Relaxed structures: I41/amd MoB(001) on P63/mmc Mg(10-10)

5 cells of MoB(001) on 3 of Mg(10-10), with [010] along [1-210]; the film is strained by +0.9% and +0.9% in the plane and −0.5% along its normal. The learned potential PET-MAD placed the film on the substrate, for up to three pairs of terminations. DFT then relaxed up to 6 Å on each side of the interface, with the rest of the substrate held and the rest of the film rigid, and the same atoms of each slab alone.

The interface (30 B, 30 Mg and 30 Mo atoms), relaxed in r2SCAN+rVV10:
90
Lattice="3.1418 0 0 0 15.7095 0 0 0 38.4" pbc="T T F"
Mg 3.138 3.925 6.973
Mg 3.138 9.161 6.973
Mg 3.138 14.398 6.973
Mg 1.567 1.307 7.736
Mg 1.567 6.543 7.736
Mg 1.567 11.78 7.736
Mg 1.568 3.927 9.663
Mg 1.568 9.163 9.663
Mg 1.568 14.399 9.663
Mg 3.14 1.31 10.515
Mg 3.14 6.546 10.515
Mg 3.14 11.783 10.515
Mg 0 3.927 12.369
Mg 0 9.164 12.369
Mg 0 14.4 12.369
Mg 1.571 1.309 13.276
Mg 1.571 6.546 13.276
Mg 1.571 11.782 13.276
Mg 1.572 14.4 15.073
Mg 1.573 3.918 15.238
Mg 1.573 9.169 15.243
Mg 0.002 1.312 15.902
Mg 0.002 6.541 15.909
Mg 0.002 11.782 15.905
Mg 0.001 14.416 17.723
Mg 0.005 3.783 18.185
Mg 0.005 9.349 18.186
Mg 1.575 6.571 18.447
Mg 1.575 1.2 18.455
Mg 1.576 11.93 18.456
B 1.579 3.441 20.284
B 1.579 9.696 20.285
B 1.58 0.279 20.535
B 1.58 12.858 20.534
B 1.579 6.568 20.637
Mo 0.009 14.424 20.668
Mo 0.008 1.885 20.759
Mo 0.008 5.01 20.755
Mo 0.009 8.127 20.755
Mo 0.008 11.253 20.76
Mo 1.58 3.437 22.632
Mo 1.58 9.701 22.633
Mo 1.58 0.262 22.707
Mo 1.58 12.876 22.707
Mo 1.58 6.569 22.76
B 0.009 1.853 23.309
B 0.009 4.993 23.338
B 0.009 8.146 23.338
B 0.009 11.285 23.309
B 0.009 14.424 23.35
B 0.009 3.424 24.349
B 0.009 9.715 24.349
B 0.009 0.286 24.397
B 0.009 6.569 24.433
B 0.009 12.853 24.397
Mo 1.58 1.872 25.09
Mo 1.58 4.968 25.106
Mo 1.58 8.17 25.107
Mo 1.58 11.267 25.09
Mo 1.58 14.424 25.114
Mo 0.009 0.286 26.865
Mo 0.009 3.428 26.865
Mo 0.009 6.569 26.865
Mo 0.009 9.711 26.865
Mo 0.009 12.853 26.865
B 1.579 1.855 27.555
B 1.579 4.997 27.555
B 1.579 8.139 27.555
B 1.579 11.281 27.555
B 1.579 14.422 27.555
B 0.009 1.854 28.632
B 0.009 4.996 28.632
B 0.009 8.138 28.632
B 0.009 11.28 28.632
B 0.009 14.421 28.632
Mo 1.581 0.283 29.252
Mo 1.581 3.425 29.252
Mo 1.581 6.567 29.252
Mo 1.581 9.709 29.252
Mo 1.581 12.851 29.252
Mo 0.01 1.856 31.142
Mo 0.01 4.998 31.142
Mo 0.01 8.14 31.142
Mo 0.01 11.281 31.142
Mo 0.01 14.423 31.142
B 1.582 0.288 31.474
B 1.582 3.43 31.474
B 1.582 6.572 31.474
B 1.582 9.713 31.474
B 1.582 12.855 31.474

The strained slab of I41/amd MoB(001) alone (30 B and 30 Mo atoms), relaxed in r2SCAN+rVV10:
60
Lattice="3.1418 0 0 0 15.7095 0 0 0 24" pbc="T T F"
B 1.582 0.281 6.455
B 1.582 3.423 6.455
B 1.582 6.565 6.455
B 1.582 9.707 6.455
B 1.582 12.849 6.455
Mo 0.011 1.853 6.862
Mo 0.011 4.994 6.862
Mo 0.011 8.136 6.862
Mo 0.011 11.278 6.862
Mo 0.011 14.42 6.862
Mo 1.582 0.281 8.704
Mo 1.582 3.423 8.704
Mo 1.582 6.565 8.704
Mo 1.582 9.707 8.704
Mo 1.582 12.849 8.704
B 0.011 1.852 9.37
B 0.011 4.994 9.37
B 0.011 8.136 9.37
B 0.011 11.278 9.37
B 0.011 14.42 9.37
B 0.011 0.281 10.414
B 0.011 3.423 10.414
B 0.011 6.565 10.414
B 0.011 9.707 10.414
B 0.011 12.849 10.414
Mo 1.582 1.852 11.112
Mo 1.582 4.994 11.112
Mo 1.582 8.136 11.112
Mo 1.582 11.278 11.112
Mo 1.582 14.42 11.112
Mo 0.011 0.282 12.885
Mo 0.011 3.424 12.885
Mo 0.011 6.565 12.885
Mo 0.011 9.707 12.885
Mo 0.011 12.849 12.885
B 1.581 1.851 13.576
B 1.581 4.993 13.576
B 1.581 8.135 13.576
B 1.581 11.277 13.576
B 1.581 14.418 13.576
B 0.011 1.85 14.653
B 0.011 4.992 14.653
B 0.011 8.133 14.653
B 0.011 11.275 14.653
B 0.011 14.417 14.653
Mo 1.583 0.279 15.273
Mo 1.583 3.421 15.273
Mo 1.583 6.563 15.273
Mo 1.583 9.705 15.273
Mo 1.583 12.847 15.273
Mo 0.012 1.852 17.163
Mo 0.012 4.994 17.163
Mo 0.012 8.136 17.163
Mo 0.012 11.277 17.163
Mo 0.012 14.419 17.163
B 1.584 0.284 17.495
B 1.584 3.425 17.495
B 1.584 6.567 17.495
B 1.584 9.709 17.495
B 1.584 12.851 17.495
